Relaxed structures from a DFT study of gaseous HfH(iPr)3; name: hydridotriisopropylhafnium

They can include metastable forms and fragments. An ion may have rearranged or come apart. Learned potentials proposed many of the starting structures.

The neutral form of HfH(iPr)3 (9 C, 22 H and 1 Hf atoms, singlet), relaxed in ωB97X-D3(BJ):
32
pbc="F F F"
Hf -0.562 0.283 0.794
H -1.525 1.301 2.065
C -2.913 -1.364 -0.181
C -1.583 -1.657 0.531
C -0.694 -2.615 -0.274
H -3.54 -0.649 0.381
H -3.52 -2.277 -0.327
H -2.748 -0.935 -1.186
H -1.799 -2.103 1.523
H -1.227 -3.542 -0.558
H 0.207 -2.914 0.286
H -0.348 -2.155 -1.219
C 0.142 2.562 -0.673
C -0.633 1.319 -1.141
C -0.066 0.691 -2.411
H -0.013 3.444 -1.318
H 1.229 2.368 -0.647
H -0.156 2.891 0.347
H -1.695 1.602 -1.294
H 0.961 0.317 -2.251
H -0.019 1.406 -3.254
H -0.676 -0.165 -2.744
C 1.649 0.985 2.282
C 1.522 -0.187 1.3
C 2.673 -0.332 0.312
H 2.212 0.752 3.2
H 2.128 1.854 1.802
H 0.656 1.353 2.655
H 1.402 -1.128 1.879
H 2.784 0.574 -0.309
H 3.647 -0.502 0.807
H 2.504 -1.177 -0.377

The cation of HfH(iPr)3 (9 C, 22 H and 1 Hf atoms, charge +1, doublet), relaxed in ωB97X-D3(BJ):
32
pbc="F F F"
Hf -0.309 -0.302 0.104
H -1.822 -0.572 1.137
C 2.206 -1.227 -0.186
C 1.614 -0.556 1.049
C 0.946 -1.575 1.96
H 2.823 -2.111 0.046
H 1.415 -1.639 -0.869
H 2.793 -0.534 -0.806
H 2.295 0.125 1.567
H -0.071 -1.93 1.583
H 1.493 -2.527 2.055
H 0.722 -1.176 2.959
C -0.199 2.33 2.138
C -0.502 2.074 0.706
C 0.526 2.233 -0.378
H -0.909 1.811 2.8
H -0.32 3.414 2.343
H 0.834 2.059 2.402
H -1.56 2.132 0.407
H 0.57 1.416 -1.148
H 1.54 2.355 0.023
H 0.265 3.105 -1.005
C -1.142 -2.084 -1.576
C -0.717 -0.679 -1.988
C -1.892 0.295 -2.054
H -2.143 -2.377 -1.928
H -1.278 -2.216 -0.45
H -0.418 -2.854 -1.875
H -0.064 -0.658 -2.866
H -2.763 -0.101 -2.602
H -2.321 0.515 -1.04
H -1.611 1.256 -2.508

The anion of HfH(iPr)3 (9 C, 22 H and 1 Hf atoms, charge -1, doublet), relaxed in ωB97X-D3(BJ):
32
pbc="F F F"
Hf -0.097 -0.194 1.073
H 0.007 -0.497 3.01
C -3.085 -0.787 0.809
C -1.814 -1.612 0.57
C -1.919 -2.488 -0.675
H -2.976 -0.095 1.669
H -3.989 -1.4 1.014
H -3.317 -0.157 -0.07
H -1.679 -2.276 1.456
H -2.802 -3.167 -0.664
H -1.023 -3.122 -0.801
H -2.006 -1.878 -1.592
C 0.352 2.781 -0.237
C -0.611 1.593 -0.304
C -0.741 1.089 -1.75
H 0.053 3.624 -0.9
H 1.371 2.489 -0.551
H 0.436 3.183 0.788
H -1.613 1.94 0.028
H 0.205 0.652 -2.12
H -1.01 1.895 -2.469
H -1.511 0.304 -1.847
C 2.98 0.51 1.399
C 2.124 -0.504 0.63
C 2.608 -0.665 -0.811
H 4.055 0.229 1.45
H 2.94 1.508 0.926
H 2.629 0.636 2.44
H 2.226 -1.489 1.147
H 2.514 0.284 -1.37
H 3.677 -0.968 -0.886
H 2.017 -1.419 -1.362

The neutral form of Hf(iPr)3 (9 C, 21 H and 1 Hf atoms, doublet), relaxed in ωB97X-D3(BJ):
31
pbc="F F F"
Hf 0.943 -0.095 0.544
C -1.973 -0.806 0.492
C -0.803 -1.117 1.439
C -1.166 -0.902 2.909
H -2.844 -1.465 0.665
H -2.328 0.231 0.619
H -1.696 -0.923 -0.573
H -0.521 -2.183 1.291
H -1.442 0.149 3.104
H -2.029 -1.52 3.222
H -0.329 -1.149 3.584
C 0.985 -2.593 -1.526
C 1.684 -1.283 -1.157
C 1.868 -0.355 -2.367
H 0.907 -3.28 -0.667
H 1.513 -3.137 -2.332
H -0.042 -2.408 -1.886
H 2.699 -1.524 -0.751
H 2.48 -0.818 -3.163
H 2.361 0.599 -2.102
H 0.895 -0.096 -2.82
C -0.353 2.471 -1.121
C 0.474 2.008 0.075
C -0.136 2.413 1.427
H -0.515 3.565 -1.126
H -1.352 2 -1.118
H 0.128 2.206 -2.076
H 1.494 2.452 0.015
H -1.194 2.109 1.495
H -0.099 3.502 1.612
H 0.389 1.947 2.289

The cation of Hf(iPr)3 (9 C, 21 H and 1 Hf atoms, charge +1, singlet), relaxed in ωB97X-D3(BJ):
31
pbc="F F F"
Hf -0.043 -0.045 0.066
C -1.426 1.683 -1.201
C -2.055 0.65 -0.27
C -2.769 -0.478 -1.023
H -0.346 1.435 -1.515
H -1.903 1.757 -2.191
H -1.35 2.688 -0.762
H -2.676 1.12 0.503
H -3.582 -0.097 -1.664
H -3.202 -1.216 -0.331
H -2.084 -1.03 -1.697
C 0.903 -1.507 -1.796
C 0.375 -2.086 -0.486
C 1.491 -2.548 0.456
H 1.127 -0.379 -1.754
H 1.891 -1.888 -2.099
H 0.205 -1.61 -2.64
H -0.397 -2.847 -0.656
H 2.179 -1.722 0.727
H 1.088 -2.95 1.397
H 2.123 -3.328 -0.002
C 0.02 1.768 2.408
C 0.955 0.706 1.822
C 1.984 1.287 0.855
H -0.721 1.326 3.091
H -0.548 2.306 1.621
H 0.571 2.544 2.964
H 1.422 0.067 2.583
H 1.621 1.344 -0.236
H 2.231 2.345 1.032
H 2.915 0.706 0.796

The anion of Hf(iPr)3 (9 C, 21 H and 1 Hf atoms, charge -1, singlet), relaxed in ωB97X-D3(BJ):
31
pbc="F F F"
Hf 0.601 -0.06 0.498
C -1.029 -2.397 1.417
C -1.032 -0.904 1.77
C -2.442 -0.354 1.961
H -1.51 -3.03 2.192
H -1.561 -2.586 0.467
H 0 -2.791 1.293
H -0.458 -0.791 2.726
H -3.016 -0.391 1.018
H -3.028 -0.924 2.714
H -2.431 0.699 2.288
C 0.61 -2.415 -1.945
C 1.36 -1.335 -1.172
C 2.076 -0.343 -2.097
H 0.163 -3.167 -1.273
H 1.261 -2.963 -2.661
H -0.217 -1.981 -2.536
H 2.148 -1.817 -0.534
H 2.819 -0.828 -2.764
H 2.631 0.428 -1.526
H 1.358 0.192 -2.744
C 0.468 2.898 -1.149
C 0.598 2.152 0.175
C -0.373 2.678 1.24
H 0.587 3.997 -1.037
H -0.524 2.731 -1.607
H 1.22 2.564 -1.885
H 1.635 2.29 0.577
H -1.424 2.554 0.922
H -0.226 3.755 1.469
H -0.263 2.14 2.203

The neutral form of HfH(iPr)2 (6 C, 15 H and 1 Hf atoms, doublet), relaxed in ωB97X-D3(BJ):
22
pbc="F F F"
Hf 0.663 -1.27 0.436
H 0.632 -2.981 -0.357
C 1.562 0.966 -1.868
C 1.901 0.225 -0.581
C 1.895 1.11 0.677
H 0.556 1.417 -1.813
H 1.565 0.283 -2.733
H 2.272 1.784 -2.091
H 2.897 -0.261 -0.669
H 1.755 0.521 1.626
H 1.07 1.84 0.647
H 2.833 1.661 0.854
C -1.857 0.666 0.128
C -1.316 -0.48 0.986
C -2.11 -1.782 0.797
H -1.782 0.438 -0.95
H -2.924 0.875 0.332
H -1.304 1.604 0.299
H -1.334 -0.196 2.057
H -2.043 -2.161 -0.242
H -3.186 -1.661 1.015
H -1.746 -2.598 1.451

The cation of HfH(iPr)2 (6 C, 15 H and 1 Hf atoms, charge +1, singlet), relaxed in ωB97X-D3(BJ):
22
pbc="F F F"
Hf 0.004 -0.062 0.191
H 0.022 -0.642 1.942
C -2.397 -0.836 -0.246
C -1.891 0.554 -0.568
C -1.926 1.585 0.54
H -3.173 -0.894 0.532
H -2.735 -1.372 -1.143
H -1.594 -1.537 0.195
H -2.119 0.925 -1.572
H -0.984 1.592 1.207
H -1.966 2.611 0.151
H -2.715 1.447 1.296
C 1.925 -1.585 -0.541
C 1.879 -0.099 -0.822
C 2.398 0.835 0.25
H 1.959 -2.181 -1.463
H 2.722 -1.918 0.142
H 0.989 -1.992 -0.002
H 2.082 0.199 -1.855
H 2.737 1.795 -0.164
H 1.603 1.152 1.024
H 3.178 0.422 0.908

The anion of HfH(iPr)2 (6 C, 15 H and 1 Hf atoms, charge -1, singlet), relaxed in ωB97X-D3(BJ):
22
pbc="F F F"
Hf 0.649 -0.84 0.525
H 1.492 -2.49 -0.039
C 2.76 0.575 -1.166
C 1.748 0.972 -0.087
C 1.195 2.381 -0.263
H 2.334 0.71 -2.175
H 3.059 -0.489 -1.092
H 3.698 1.169 -1.125
H 2.268 0.921 0.916
H 0.52 2.656 0.567
H 0.608 2.462 -1.196
H 1.988 3.159 -0.31
C -2.564 0.104 0.753
C -1.534 -1.018 0.797
C -2.001 -2.3 0.099
H -2.743 0.437 -0.286
H -3.551 -0.191 1.173
H -2.222 0.988 1.319
H -1.33 -1.265 1.881
H -2.317 -2.091 -0.938
H -2.858 -2.788 0.61
H -1.198 -3.06 0.035
